Relaxed structures from a DFT study of these cases:
- an O vacancy near the interface of amorphous SiO2 on amorphous InGaZnO4 (model 2)
- an O vacancy with added H near the interface of amorphous SiO2 on amorphous InGaZnO4 (model 2)

They can include metastable forms and reference structures, such as a clean host or a free molecule. Learned potentials proposed many of the starting structures, and made any amorphous part.

A periodic cell (Ga20HIn20O149Si35Zn20, charge +3), relaxed in r2SCAN:
245
Lattice="11 0 0 0 11 0 0 0 26.7144" pbc="T T T"
In 0.011 9.032 0.042
In 8.428 5.828 0.093
O 3.526 9.048 0.139
Zn 9.061 1.169 0.23
O 7.034 1.49 0.193
Zn 10.78 3.532 0.573
O 7.263 3.991 0.579
O 6.7 6.915 0.764
Zn 5.91 0.186 0.927
O 6.793 9.488 0.916
O 9.759 10.546 0.996
Ga 2.568 10.509 1.084
Zn 2.69 7.561 1.226
O 9.748 7.799 1.276
Zn 2.402 2.54 1.709
O 4.26 0.022 1.785
O 3.957 6.243 1.759
O 1.477 9.163 1.825
O 9.637 2.447 1.867
O 1.077 4.087 1.99
O 9.108 5.343 2.117
O 1.655 0.837 2.159
In 8.493 9.209 2.237
Zn 10.733 6.564 2.331
Zn 10.606 0.678 2.428
In 7.917 3.453 2.572
In 5.737 6.656 2.618
O 1.47 6.827 3.028
O 3.457 3.27 3.113
In 2.813 5.225 3.19
O 6.643 2.001 3.355
Ga 4.592 10.22 3.437
O 7.475 7.637 3.475
O 8.956 10.766 3.543
Ga 1.657 8.59 3.632
In 0.015 3.5 3.665
O 6.776 5.073 3.686
Ga 8.518 6.002 3.838
O 3.553 8.723 3.782
O 6.379 10.151 3.811
Zn 4.863 2.357 4.005
Zn 1.962 0.788 4.219
O 0.198 1.58 4.287
Ga 7.397 0.645 4.382
O 9.185 4.088 4.419
O 3.897 0.588 4.47
O 4.446 6.22 4.52
O 10.04 6.806 4.48
O 0.969 9.957 4.675
Zn 10.112 0.026 5.124
O 1.519 4.599 5.066
Zn 6.928 8.662 5.149
Ga 5.791 5.145 5.364
Ga 3.728 7.678 5.524
O 8.655 1.313 5.622
O 4.655 3.596 5.649
O 1.799 7.72 5.685
Ga 2.802 3.557 6.006
In 0.288 6.229 6.024
O 5.044 8.963 6.034
O 6.187 0.942 6.209
O 2.403 1.755 6.248
O 6.714 6.793 6.231
O 8.346 9.517 6.193
In 9.026 3.228 6.367
In 4.34 0.016 6.466
O 7.095 4.288 6.48
Ga 1.134 9.418 6.529
O 10.962 10.896 6.925
Zn 7.857 0.372 7.231
Zn 6.109 2.691 7.161
O 9.613 5.314 7.169
O 3.981 6.675 7.202
Ga 0.872 1.438 7.276
O 2.726 9.895 7.307
O 10.863 2.964 7.397
Ga 7.808 5.85 7.387
Zn 5.582 7.754 7.561
Ga 9.175 8.886 7.657
O 2.747 4.021 7.798
O 10.973 8.397 7.759
O 7.989 2.266 8.075
Ga 2.913 5.779 8.33
O 1.076 6.117 8.368
O 4.495 0.635 8.572
Zn 10.991 4.486 8.57
O 8.458 7.43 8.584
Zn 3.334 2.37 8.679
O 8.416 10.189 8.817
O 5.432 3.091 8.939
O 1.657 1.268 8.958
O 6.953 5.563 9.1
O 5.425 8.764 9.124
In 3.573 9.809 9.198
Ga 0.64 7.705 9.439
Ga 8.514 2.696 9.738
Ga 5.514 4.667 9.816
O 2.494 7.999 9.806
O 9.96 1.617 10.047
O 3.777 5.538 10.046
Ga 8.56 6.186 10.009
Zn 9.85 10.723 10.039
O 9.258 4.42 10.149
In 7.108 9.1 10.208
Ga 0.731 2.091 10.262
In 5.223 1.436 10.437
O 0.988 3.943 10.49
O 3.557 2.688 10.647
O 0.186 9.34 10.588
O 10.481 6.707 10.79
O 7.357 2.187 11.113
O 3.51 10.763 11.098
Ga 2.75 4.22 11.257
Ga 3.408 7.256 11.26
O 7.869 7.268 11.389
O 6.134 10.706 11.354
O 8.661 9.91 11.538
O 5.854 4.683 11.63
Zn 10.58 4.698 11.641
O 5.12 7.834 11.806
O 0.818 1.242 11.851
In 1.611 10.336 11.883
In 9.827 8.303 12.074
O 2.42 6.009 12.277
In 7.711 0.549 12.499
Zn 6.91 3.457 12.634
In 6.361 6.393 12.614
O 2.8 8.686 12.588
In 4.642 9.763 12.636
O 2.538 3.507 12.951
O 6.205 1.882 13.445
O 10.418 3.783 13.474
Zn 1.683 7.392 13.504
In 1.02 2.201 13.641
O 8.056 4.825 13.598
H 8.817 6.25 13.645
O 0.328 8.821 13.579
O 9.259 0.574 13.851
O 9.164 7.163 13.873
O 1.562 0.117 14.004
O 4.889 5.791 14.164
O 5.514 10.586 14.289
In 2.962 4.874 14.354
Si 9.205 4.112 14.571
Si 5.484 1.145 14.72
O 6.754 7.326 14.73
Si 0.898 9.87 14.766
O 8.339 9.379 14.898
O 3.953 1.639 14.979
Si 8.275 7.817 15.129
Si 9.218 10.72 15.214
O 8.515 2.845 15.291
O 2.161 6.59 15.257
O 1.747 3.107 15.373
Si 5.343 6.769 15.381
O 4.343 8.012 15.557
O 1.992 9.133 15.674
O 10.68 10.27 15.711
O 9.739 5.07 15.785
O 6.313 1.587 16.047
Si 3.098 2.513 16.033
Si 2.817 7.841 16.13
O 3.977 3.927 16.212
O 8.6 0.476 16.469
Si 7.856 1.893 16.455
O 8.686 7.276 16.56
O 5.483 5.969 16.758
Si 9.3 5.869 17.157
O 2.811 1.777 17.392
Si 4.784 4.67 17.451
O 2.861 7.66 17.698
O 8.095 2.496 17.921
O 8.143 5.103 17.961
O 5.913 3.742 18.062
O 10.485 6.231 18.169
O 0.575 0.769 18.388
Si 7.439 3.797 18.614
O 3.704 5.012 18.564
Si 1.864 1.733 18.702
O 1.36 3.192 19.172
Si 2.677 7.959 19.294
O 9.827 9.735 19.318
Si 10.785 0.028 19.609
O 1.161 7.573 19.65
O 3.083 9.476 19.61
Si 10.893 6.583 19.726
O 2.857 1.106 19.806
Si 3.857 5.437 20.144
O 7.486 3.793 20.214
O 3.646 7.027 20.169
O 9.867 1.121 20.388
O 0.22 5.176 20.469
O 9.75 7.419 20.52
Si 2.567 10.696 20.546
Si 1.292 3.96 20.611
O 5.338 5.163 20.64
O 0.969 10.548 20.621
Si 9.284 8.967 20.69
O 2.739 4.613 20.951
O 7.693 9.014 21.037
Si 6.536 4.406 21.401
O 0.981 2.846 21.743
Si 9.366 0.588 21.847
O 7.747 0.525 21.942
O 9.828 9.983 21.891
O 3.2 10.763 21.999
O 5.88 3.22 22.273
O 7.328 5.473 22.28
O 5.604 9.889 22.311
Si 7.201 10.003 22.262
O 10.036 1.533 22.967
Si 4.401 10.663 23.053
Si 0.47 2.273 23.168
O 9.621 5.001 23.4
O 8.806 7.415 23.383
O 4.973 1.088 23.545
Si 8.259 5.887 23.537
Si 5.353 2.642 23.669
O 7.793 9.726 23.755
O 1.392 1.23 24.028
O 3.985 3.373 24.211
O 0.494 3.498 24.207
O 0.947 6.021 24.293
O 3.83 9.887 24.34
Si 8.851 8.673 24.401
Si 10.784 4.905 24.489
O 6.507 2.892 24.793
O 3.23 7.324 24.828
O 10.288 9.196 24.846
O 7.565 5.643 24.947
Si 2.061 6.364 25.411
O 5.585 8.35 25.45
Si 3.997 8.656 25.357
Si 1.221 1.269 25.651
Si 3.485 3.526 25.736
O 8.162 8.174 25.82
O 2.752 4.949 25.949
O 10.243 4.918 26.045
O 10.806 1.845 26.208
O 2.407 2.35 26.271
O 1.53 10.806 26.268
Si 6.399 2.948 26.407
O 1.31 7.138 26.625
Si 6.727 8.254 26.555
O 4.781 3.186 26.709

A periodic cell (Ga20HIn20O149Si35Zn20, charge +3), relaxed in r2SCAN:
245
Lattice="11 0 0 0 11 0 0 0 26.7144" pbc="T T T"
O 1.292 6.929 0.077
O 3.579 9.123 0.126
In 10.95 9.114 0.069
Zn 8.978 1.146 0.215
O 6.98 1.363 0.202
Zn 10.713 3.442 0.482
O 7.222 3.861 0.523
O 6.619 6.831 0.68
O 6.816 9.416 0.87
Zn 5.87 0.059 0.982
O 9.704 10.575 1.012
Ga 2.542 10.543 1.096
Zn 2.772 7.679 1.174
O 9.851 7.875 1.359
Zn 2.386 2.558 1.635
Zn 10.976 6.321 1.632
O 3.869 6.273 1.723
O 4.209 0.045 1.823
O 9.605 2.443 1.837
O 1.014 4.166 1.84
O 1.497 9.123 1.785
O 9.081 5.379 1.959
O 1.59 0.868 2.117
In 8.502 9.21 2.261
Zn 10.526 0.678 2.464
In 7.914 3.491 2.582
In 5.669 6.687 2.562
O 3.434 3.321 2.998
In 2.773 5.27 3.182
O 1.166 6.714 3.209
O 6.622 2.072 3.385
O 7.355 7.715 3.357
In 0.042 3.462 3.528
Ga 4.534 10.222 3.486
O 6.792 5.135 3.577
Ga 8.526 6.148 3.616
Ga 1.54 8.539 3.598
O 8.923 10.791 3.565
O 3.465 8.714 3.701
O 6.34 10.214 3.748
Zn 4.804 2.405 3.949
Zn 1.917 0.775 4.182
O 0.19 1.601 4.284
O 9.29 4.168 4.309
Ga 7.342 0.688 4.407
O 4.427 6.246 4.438
O 3.829 0.633 4.464
O 0.91 9.975 4.601
O 9.602 7.112 4.692
O 1.537 4.551 4.978
Zn 6.922 8.693 5.114
Zn 10.082 0.05 5.157
Ga 5.82 5.183 5.272
Ga 3.688 7.719 5.446
In 0.221 6.229 5.475
O 8.646 1.344 5.621
O 4.643 3.674 5.588
O 1.742 7.75 5.606
O 5.008 9.013 5.918
Ga 2.818 3.635 6.06
O 6.193 0.955 6.171
O 6.657 6.784 6.16
O 8.293 9.565 6.229
In 9.135 3.231 6.289
O 7.205 4.277 6.281
O 2.467 1.839 6.376
In 4.312 0.093 6.465
Ga 1.129 9.474 6.465
O 9.758 5.267 6.936
O 0.026 10.985 6.902
Zn 6.203 2.75 7.041
O 3.852 6.766 7.098
Ga 7.922 5.849 7.167
Zn 7.869 0.371 7.263
O 2.711 9.951 7.279
Ga 0.938 1.475 7.404
O 10.841 2.936 7.521
Zn 5.519 7.733 7.483
O 10.981 8.465 7.648
Ga 9.127 8.815 7.652
O 2.62 4.189 7.82
O 8.001 2.265 8.097
Zn 0.035 4.615 8.4
Ga 2.885 5.937 8.375
O 8.618 7.197 8.4
O 4.468 0.735 8.545
Zn 3.325 2.555 8.735
O 5.356 3.198 8.698
O 6.891 5.421 8.855
O 1.073 6.145 8.895
O 8.356 10.068 8.862
O 5.436 8.851 8.966
O 1.726 1.402 9.105
In 3.622 9.917 9.188
Ga 0.748 7.926 9.257
Ga 8.617 2.724 9.738
Ga 5.427 4.675 9.823
O 4.045 5.931 9.841
O 2.524 8.185 9.778
Ga 8.288 6.011 9.858
O 9.939 1.507 10.114
In 5.457 1.607 10.193
O 9.351 4.483 10.166
Zn 9.637 10.626 10.216
In 6.931 9.147 10.3
Ga 0.677 1.948 10.483
O 10.918 9.052 10.539
O 4.01 3.146 10.68
O 1.035 3.721 10.892
O 7.363 2.28 11.085
O 7.955 7.284 11.122
O 3.282 10.723 11.088
Ga 3.555 7.256 11.161
O 5.944 10.856 11.22
Ga 2.731 4.02 11.601
O 6.196 4.962 11.553
O 5.227 8.14 11.738
O 8.479 9.854 11.696
In 1.461 9.986 11.742
Zn 10.602 4.629 11.893
O 0.754 0.961 12.025
O 2.921 5.777 12.258
O 10.805 6.472 12.326
In 9.604 8.166 12.315
O 2.733 8.368 12.494
In 7.392 0.511 12.568
Zn 6.944 3.571 12.601
In 6.447 6.721 12.597
In 4.287 9.917 12.748
Zn 1.392 7.075 13.226
O 2.74 3.357 13.314
O 0.312 9.022 13.412
O 6.165 2.146 13.555
O 10.58 3.439 13.616
In 1.185 1.929 13.79
O 8.313 4.602 13.788
H 8.375 5.598 13.819
O 8.187 7.202 13.811
O 8.851 0.685 13.91
O 2.3 10.712 13.861
O 5.673 10.728 14.052
In 3.387 5.056 14.282
O 5.232 6.228 14.296
Si 1.091 9.91 14.576
Si 5.594 1.212 14.764
Si 9.52 3.896 14.758
O 8.998 9.275 15.037
O 0.039 0.044 15.072
O 2.104 6.524 15.067
Si 9.408 10.846 15.133
O 4.091 1.562 15.218
Si 8.162 7.933 15.299
O 1.635 2.585 15.636
O 8.727 2.797 15.597
Si 5.285 7.217 15.629
O 6.59 8.146 15.611
O 4.02 8.219 15.581
O 10.084 4.984 15.821
O 1.485 8.968 15.808
O 6.547 1.348 16.056
Si 3.127 2.464 16.146
O 3.902 4.001 16.142
Si 2.52 7.767 16.068
O 8.79 7.08 16.481
O 8.926 0.378 16.573
Si 8.03 1.716 16.588
O 5.17 6.197 16.869
Si 9.487 5.769 17.134
Si 4.729 4.735 17.409
O 2.576 7.465 17.629
O 3.101 1.964 17.652
O 6.013 3.879 17.787
O 8.386 4.902 17.916
O 8.004 2.291 18.08
O 10.593 6.25 18.188
O 0.692 0.805 18.399
Si 7.456 3.737 18.532
O 3.714 4.823 18.626
Si 1.969 1.779 18.791
Si 2.615 7.907 19.198
O 1.373 3.204 19.253
O 9.84 9.77 19.27
O 3.01 9.455 19.406
Si 10.827 0.047 19.567
Si 10.891 6.574 19.765
O 1.182 7.531 19.812
O 2.864 1.082 19.944
O 3.706 7.034 19.986
O 7.364 3.784 20.125
Si 3.831 5.441 20.136
O 9.91 1.13 20.373
O 0.129 5.157 20.525
O 9.724 7.436 20.487
Si 2.554 10.592 20.483
Si 9.297 8.991 20.635
O 0.959 10.481 20.59
Si 1.262 4.001 20.661
O 5.276 5.195 20.727
O 2.667 4.742 20.998
O 7.709 9.025 20.996
Si 6.514 4.406 21.357
Si 9.379 0.589 21.818
O 0.998 2.879 21.797
O 7.759 0.512 21.946
O 9.83 9.984 21.863
O 3.199 10.457 21.925
O 7.411 5.465 22.142
O 5.917 3.229 22.281
O 5.65 9.812 22.329
Si 7.239 9.977 22.251
O 10.023 1.538 22.954
Si 4.391 10.565 22.979
Si 0.458 2.262 23.176
O 4.874 1.054 23.356
O 9.646 4.952 23.369
Si 8.278 5.84 23.441
O 8.854 7.36 23.361
Si 5.327 2.57 23.606
O 7.831 9.674 23.746
O 1.367 1.181 24.007
O 3.969 3.303 24.179
O 0.493 3.461 24.259
O 3.83 9.864 24.318
O 0.941 5.997 24.361
Si 8.873 8.608 24.386
Si 10.777 4.876 24.486
O 6.457 2.713 24.775
O 7.488 5.545 24.794
O 10.299 9.145 24.854
O 3.165 7.32 24.957
Si 4.004 8.657 25.349
O 5.585 8.317 25.406
Si 2.055 6.273 25.495
Si 1.174 1.209 25.621
Si 3.469 3.43 25.699
O 8.172 8.053 25.79
O 2.779 4.864 25.944
O 10.185 4.902 26.03
O 10.744 1.765 26.16
O 2.36 2.285 26.24
O 1.489 10.755 26.263
Si 6.346 2.797 26.385
Si 6.73 8.194 26.511
O 4.739 3.06 26.689
In 8.256 5.666 26.674

A periodic cell (Ga20HIn20O149Si35Zn20, charge +3), relaxed in r2SCAN:
245
Lattice="11 0 0 0 11 0 0 0 26.7144" pbc="T T T"
In 10.953 9.152 0.042
O 1.279 6.963 0.06
O 3.615 9.185 0.121
Zn 8.95 1.197 0.206
O 6.955 1.39 0.232
Zn 10.706 3.484 0.498
O 7.213 3.884 0.505
O 6.627 6.862 0.656
O 6.817 9.452 0.843
Zn 5.848 0.071 1.01
O 9.702 10.624 0.981
Zn 2.773 7.721 1.126
Ga 2.542 10.589 1.069
O 9.882 7.935 1.362
Zn 10.968 6.36 1.637
Zn 2.396 2.605 1.654
O 3.861 6.326 1.691
O 4.169 0.148 1.835
O 9.575 2.5 1.85
O 1.52 9.164 1.76
O 0.997 4.206 1.858
O 9.065 5.437 1.952
O 1.553 0.913 2.086
In 8.523 9.273 2.223
Zn 10.482 0.75 2.443
In 5.673 6.735 2.523
In 7.881 3.564 2.593
O 3.468 3.397 2.972
In 2.777 5.321 3.17
O 1.185 6.77 3.207
O 7.358 7.805 3.307
O 6.552 2.206 3.44
Ga 4.477 10.382 3.514
O 8.883 10.888 3.529
In 0.02 3.517 3.558
O 6.785 5.218 3.583
Ga 8.515 6.217 3.618
Ga 1.551 8.579 3.56
O 3.455 8.848 3.746
O 6.283 10.358 3.738
Zn 1.85 0.733 4.081
Zn 4.745 2.55 4.102
O 0.204 1.652 4.315
O 9.265 4.229 4.328
Ga 7.315 0.812 4.404
O 4.439 6.357 4.36
O 3.718 0.752 4.559
O 9.63 7.191 4.646
O 0.855 9.966 4.563
O 1.49 4.608 4.956
Zn 6.94 8.802 5.007
Zn 10.034 0.118 5.143
Ga 5.778 5.303 5.295
Ga 3.746 7.806 5.422
In 0.23 6.309 5.477
O 8.63 1.439 5.614
O 4.506 3.882 5.696
O 1.81 7.772 5.664
O 5.073 9.107 5.93
O 6.76 6.865 6.044
O 6.152 1.119 6.164
O 8.234 9.735 6.153
In 9.087 3.316 6.33
Ga 2.708 3.956 6.269
O 7.132 4.335 6.298
Ga 1.116 9.495 6.427
In 4.374 0.119 6.49
O 0.049 0.034 6.839
O 2.539 2.217 6.893
O 9.754 5.36 6.942
O 4.173 6.74 6.96
Zn 6.15 2.857 7.167
Ga 7.924 5.912 7.152
O 2.712 10.011 7.201
Zn 7.82 0.476 7.272
Zn 5.747 7.864 7.408
Ga 0.852 1.519 7.493
O 10.857 8.465 7.501
O 10.774 2.985 7.592
Ga 9.02 8.914 7.557
O 2.05 4.992 7.735
O 7.956 2.3 8.125
O 8.348 7.395 8.331
Zn 0.157 4.716 8.361
Ga 3.116 6.359 8.355
O 4.537 0.551 8.584
Zn 3.276 2.207 8.775
O 5.227 3.203 8.831
O 8.296 10.11 8.848
O 7.252 5.274 8.884
O 2.289 7.83 9.145
O 5.395 8.613 9.082
In 3.576 9.678 9.088
O 1.558 1.172 9.18
Ga 0.453 7.909 9.167
O 10.718 6.264 9.564
Ga 5.715 4.723 9.747
Ga 8.544 2.644 9.809
O 4.244 5.916 9.776
Ga 8.773 6.011 9.758
O 9.886 1.458 10.226
Zn 9.598 10.593 10.208
In 5.361 1.415 10.322
In 6.994 8.92 10.342
O 9.175 4.268 10.466
O 10.977 9.108 10.542
Ga 0.634 1.885 10.567
O 3.639 2.541 10.718
O 0.99 3.659 10.972
O 3.357 10.472 10.965
O 7.254 2.073 11.087
O 8.2 7.125 11.128
H 0.136 6.308 11.194
O 5.952 10.621 11.287
Ga 4.062 6.859 11.374
O 6.016 4.819 11.584
Ga 2.722 3.75 11.665
O 8.511 9.77 11.685
In 1.541 9.985 11.729
O 5.574 7.835 11.947
Zn 10.386 4.338 11.978
O 0.831 0.933 12.133
O 2.883 8.115 12.113
O 10.985 6.327 12.181
O 3.099 5.512 12.265
In 9.696 8.155 12.329
In 7.401 0.36 12.62
Zn 6.901 3.389 12.573
In 4.43 9.664 12.668
In 6.949 6.329 12.758
Zn 1.632 6.967 13.118
O 2.677 3.237 13.426
O 0.459 8.806 13.377
O 8.157 4.62 13.493
O 6.123 1.968 13.579
O 10.419 3.437 13.714
O 2.507 10.337 13.736
O 8.996 0.695 13.811
In 0.995 1.99 13.898
O 8.463 7.363 13.871
O 5.715 10.541 14.074
In 3.536 4.905 14.294
O 5.363 6.069 14.286
Si 1.231 9.745 14.517
Si 9.19 4.027 14.64
Si 5.613 1.012 14.803
O 0.207 10.956 14.912
O 2.205 6.427 14.986
Si 9.554 10.934 15.091
O 9.018 9.425 15.215
O 4.123 1.381 15.298
Si 8.271 8.015 15.359
O 8.331 2.959 15.473
O 4.104 8.091 15.499
Si 5.38 7.091 15.584
O 6.666 8.037 15.584
O 1.643 2.402 15.742
O 9.82 5.046 15.74
O 1.557 8.858 15.803
Si 2.613 7.657 16.02
O 6.626 1.091 16.069
O 3.924 3.872 16.15
Si 3.159 2.321 16.184
O 9.23 0.694 16.464
Si 8.028 1.771 16.526
O 8.874 7.237 16.611
O 5.205 6.089 16.842
Si 9.393 5.797 17.132
Si 4.717 4.654 17.415
O 2.679 7.378 17.584
O 3.165 1.906 17.717
O 5.953 3.765 17.861
O 8.233 4.986 17.899
O 8.041 2.327 18.029
O 10.572 6.086 18.183
O 0.727 0.76 18.395
Si 7.434 3.732 18.533
O 3.674 4.812 18.602
Si 1.991 1.736 18.816
Si 2.635 7.859 19.145
O 9.818 9.756 19.243
O 1.392 3.165 19.261
O 3.023 9.411 19.355
Si 10.843 0.003 19.546
Si 10.895 6.522 19.724
O 1.17 7.501 19.686
O 2.849 1.03 19.994
O 3.684 7.001 20.004
O 7.408 3.754 20.133
Si 3.837 5.407 20.116
O 9.959 1.105 20.364
O 9.739 7.409 20.444
O 0.177 5.147 20.545
Si 2.553 10.515 20.464
O 5.309 5.17 20.646
Si 9.3 8.961 20.608
O 0.958 10.379 20.554
Si 1.291 3.972 20.662
O 2.711 4.684 21.006
O 7.713 8.994 20.984
Si 6.535 4.408 21.334
Si 9.398 0.565 21.795
O 1.006 2.86 21.799
O 9.833 9.956 21.841
O 7.776 0.499 21.9
O 3.193 10.35 21.909
O 7.411 5.492 22.113
Si 7.25 9.971 22.224
O 5.92 3.267 22.29
O 5.662 9.822 22.314
O 10.024 1.517 22.943
Si 4.388 10.567 22.943
Si 0.447 2.26 23.172
O 4.831 1.082 23.264
O 8.863 7.372 23.347
O 9.636 4.961 23.357
Si 8.273 5.857 23.418
Si 5.305 2.578 23.587
O 7.837 9.685 23.725
O 1.36 1.197 24.018
O 3.953 3.311 24.174
O 0.474 3.47 24.248
O 0.934 6.013 24.346
O 3.853 9.912 24.318
Si 8.883 8.625 24.364
Si 10.769 4.89 24.471
O 6.424 2.681 24.775
O 7.475 5.564 24.767
O 10.31 9.166 24.828
O 3.148 7.373 24.961
Si 4.015 8.698 25.34
O 5.589 8.331 25.384
Si 2.043 6.307 25.48
Si 1.161 1.251 25.628
Si 3.458 3.461 25.693
O 8.185 8.079 25.776
O 2.774 4.901 25.925
O 10.179 4.925 26.017
O 10.733 1.805 26.175
O 2.346 2.324 26.248
O 1.481 10.789 26.253
Si 6.324 2.814 26.385
Si 6.739 8.225 26.487
In 8.247 5.678 26.647
O 4.723 3.1 26.687

A periodic cell (Ga20HIn20O149Si35Zn20, charge +1), relaxed in r2SCAN:
245
Lattice="11 0 0 0 11 0 0 0 26.7144" pbc="T T T"
In 10.996 9.034 0.046
In 8.418 5.813 0.098
O 3.524 9.054 0.144
Zn 9.025 1.157 0.221
O 6.99 1.467 0.151
O 7.247 3.969 0.529
Zn 10.729 3.515 0.598
O 6.718 6.929 0.741
O 6.785 9.496 0.905
Zn 5.889 0.187 0.957
O 9.742 10.54 0.982
Ga 2.545 10.518 1.091
Zn 2.667 7.563 1.227
O 9.727 7.792 1.263
Zn 2.356 2.547 1.705
O 3.957 6.24 1.688
O 4.227 0.054 1.783
O 9.55 2.409 1.792
O 1.441 9.175 1.807
O 1.023 4.078 2.003
O 1.619 0.846 2.147
O 9.084 5.326 2.093
In 8.488 9.218 2.24
Zn 10.714 6.557 2.331
Zn 10.564 0.715 2.429
In 7.889 3.44 2.559
In 5.721 6.665 2.579
O 1.485 6.832 2.946
O 3.508 3.309 2.984
In 2.83 5.236 3.17
O 6.603 1.997 3.342
Ga 4.559 10.26 3.445
O 7.467 7.643 3.451
O 8.94 10.796 3.53
O 6.748 5.07 3.633
Ga 1.63 8.592 3.624
O 3.535 8.751 3.704
In 0.044 3.59 3.761
Ga 8.492 5.987 3.819
O 6.354 10.18 3.765
Zn 4.821 2.385 4
Zn 1.915 0.819 4.225
O 0.161 1.628 4.252
Ga 7.367 0.655 4.386
O 9.138 4.067 4.384
O 4.431 6.251 4.42
O 10.062 6.753 4.406
O 3.848 0.623 4.471
O 0.917 10.008 4.617
Zn 10.087 0.095 5.138
O 1.535 4.625 5.065
Zn 6.875 8.682 5.108
Ga 5.729 5.142 5.311
Ga 3.716 7.709 5.449
O 1.794 7.78 5.547
O 8.607 1.323 5.629
O 4.578 3.628 5.595
O 5.009 9.013 5.977
Ga 2.764 3.588 6.099
In 0.268 6.323 6.059
O 6.649 6.752 6.125
O 8.283 9.57 6.122
O 6.141 0.97 6.233
O 2.378 1.769 6.303
In 8.997 3.23 6.365
O 7.039 4.242 6.401
In 4.266 0.086 6.493
Ga 1.09 9.476 6.456
O 10.966 10.954 6.932
O 3.964 6.672 7.047
O 9.552 5.316 7.066
Zn 6.11 2.703 7.219
Zn 7.814 0.381 7.263
O 10.864 3.001 7.33
Ga 7.743 5.814 7.298
O 2.672 9.89 7.285
Ga 0.871 1.473 7.4
Zn 5.556 7.746 7.479
O 10.88 8.32 7.464
Ga 9.07 8.86 7.578
O 2.795 4.076 7.866
O 8.017 2.265 8.111
O 1.073 6.095 8.164
Ga 2.962 5.888 8.339
O 8.28 7.399 8.385
Zn 10.914 4.522 8.511
O 4.408 0.61 8.589
Zn 3.308 2.462 8.842
O 8.361 10.132 8.796
O 5.396 3.073 8.975
O 7.119 5.311 9.04
O 1.597 1.47 9.101
O 5.426 8.699 9.068
Ga 0.669 7.794 9.204
In 3.568 9.698 9.162
O 2.56 7.772 9.601
Ga 8.584 2.717 9.778
Ga 8.677 6.135 9.802
Ga 5.619 4.652 9.891
O 4.072 5.689 9.855
O 9.495 4.396 10.021
Zn 9.81 10.623 10.021
O 0.374 9.479 10.11
O 9.935 1.541 10.189
O 10.422 6.891 10.296
In 7.069 8.952 10.259
In 5.318 1.359 10.368
Ga 0.649 2.1 10.527
O 3.685 2.589 10.821
O 1.097 3.9 10.857
O 7.346 2.14 11.091
Ga 3.647 7.095 11.148
O 3.454 10.562 11.059
O 7.934 7.13 11.188
O 6.075 10.608 11.289
Ga 2.828 3.937 11.617
Zn 10.998 5.367 11.566
O 8.717 9.742 11.551
O 5.936 4.731 11.724
In 1.536 10.107 11.719
O 5.29 7.821 11.854
O 0.867 1.114 12.055
In 9.706 7.965 12.25
O 2.973 5.699 12.265
In 7.606 0.385 12.435
O 2.669 8.287 12.368
Zn 6.916 3.369 12.661
In 4.433 9.619 12.688
In 6.707 6.395 12.752
Zn 1.335 6.948 13.111
O 0.257 9.107 13.314
O 2.773 3.374 13.381
O 6.223 1.809 13.524
O 8.148 4.632 13.551
H 9.743 2.156 13.766
O 8.269 7.481 13.83
O 2.291 10.692 13.835
O 8.962 0.743 13.883
In 1.4 1.842 13.879
O 10.227 3.007 13.979
O 5.541 10.46 14.179
In 3.471 5.074 14.28
O 5.318 6.168 14.397
Si 1.067 9.881 14.518
Si 9.084 3.988 14.721
Si 5.589 0.965 14.771
O 2.116 6.481 15.043
O 0.104 0.047 15.117
O 4.146 1.555 15.234
Si 9.475 10.987 15.207
Si 8.187 8.064 15.347
O 8.924 9.487 15.315
O 4.023 8.185 15.536
O 8.094 3.063 15.607
O 1.712 2.556 15.719
Si 5.315 7.217 15.669
O 6.608 8.145 15.705
O 1.457 8.906 15.723
O 9.859 4.974 15.757
Si 2.522 7.74 16.014
O 6.526 1.058 16.105
Si 3.22 2.463 16.192
O 3.944 4.015 16.181
O 9.104 0.787 16.543
O 8.84 7.187 16.514
Si 7.864 1.813 16.611
O 5.144 6.254 16.956
Si 9.418 5.801 17.103
Si 4.689 4.792 17.462
O 2.581 7.518 17.597
O 3.206 1.982 17.711
O 5.939 3.936 17.924
O 8.311 4.982 17.942
O 7.871 2.339 18.131
O 10.588 6.183 18.143
O 0.773 0.816 18.407
Si 7.41 3.813 18.595
O 3.637 4.886 18.652
Si 2.039 1.798 18.816
Si 2.594 7.945 19.167
O 9.875 9.807 19.236
O 1.423 3.218 19.271
O 3.001 9.487 19.411
Si 10.873 0.074 19.556
Si 10.873 6.574 19.706
O 1.144 7.561 19.741
O 2.902 1.1 19.996
O 3.661 7.086 20.005
O 7.395 3.897 20.195
Si 3.805 5.495 20.159
O 9.952 1.165 20.345
O 9.699 7.454 20.411
O 0.14 5.179 20.504
Si 2.572 10.608 20.518
Si 9.299 9.018 20.587
O 0.975 10.507 20.611
Si 1.274 4.024 20.671
O 5.271 5.274 20.717
O 7.708 9.076 20.949
O 2.666 4.78 21.041
Si 6.483 4.481 21.405
Si 9.405 0.617 21.782
O 1 2.898 21.795
O 9.834 10.005 21.817
O 7.782 0.567 21.871
O 3.204 10.456 21.966
Si 7.252 10.042 22.206
O 5.835 3.275 22.255
O 7.314 5.511 22.292
O 5.663 9.898 22.309
O 10.048 1.538 22.937
Si 4.406 10.616 23.013
Si 0.469 2.285 23.186
O 4.862 1.118 23.377
O 9.609 5.005 23.41
O 8.817 7.43 23.369
Si 8.258 5.91 23.539
Si 5.289 2.646 23.618
O 7.858 9.769 23.695
O 1.392 1.234 24.027
O 3.936 3.376 24.191
O 0.469 3.495 24.24
O 0.935 6.023 24.278
Si 8.875 8.699 24.376
O 3.893 9.926 24.371
Si 10.773 4.911 24.502
O 6.45 2.84 24.748
O 3.212 7.359 24.802
O 10.318 9.197 24.827
O 7.56 5.671 24.946
Si 2.051 6.387 25.391
O 5.581 8.329 25.445
Si 3.999 8.668 25.367
Si 1.209 1.273 25.652
Si 3.458 3.539 25.724
O 8.161 8.231 25.787
O 2.745 4.974 25.924
O 10.239 4.925 26.055
O 10.788 1.832 26.194
O 2.379 2.372 26.262
O 1.538 10.812 26.255
Si 6.37 2.928 26.369
Si 6.737 8.27 26.539
O 1.299 7.16 26.597
O 4.761 3.196 26.674
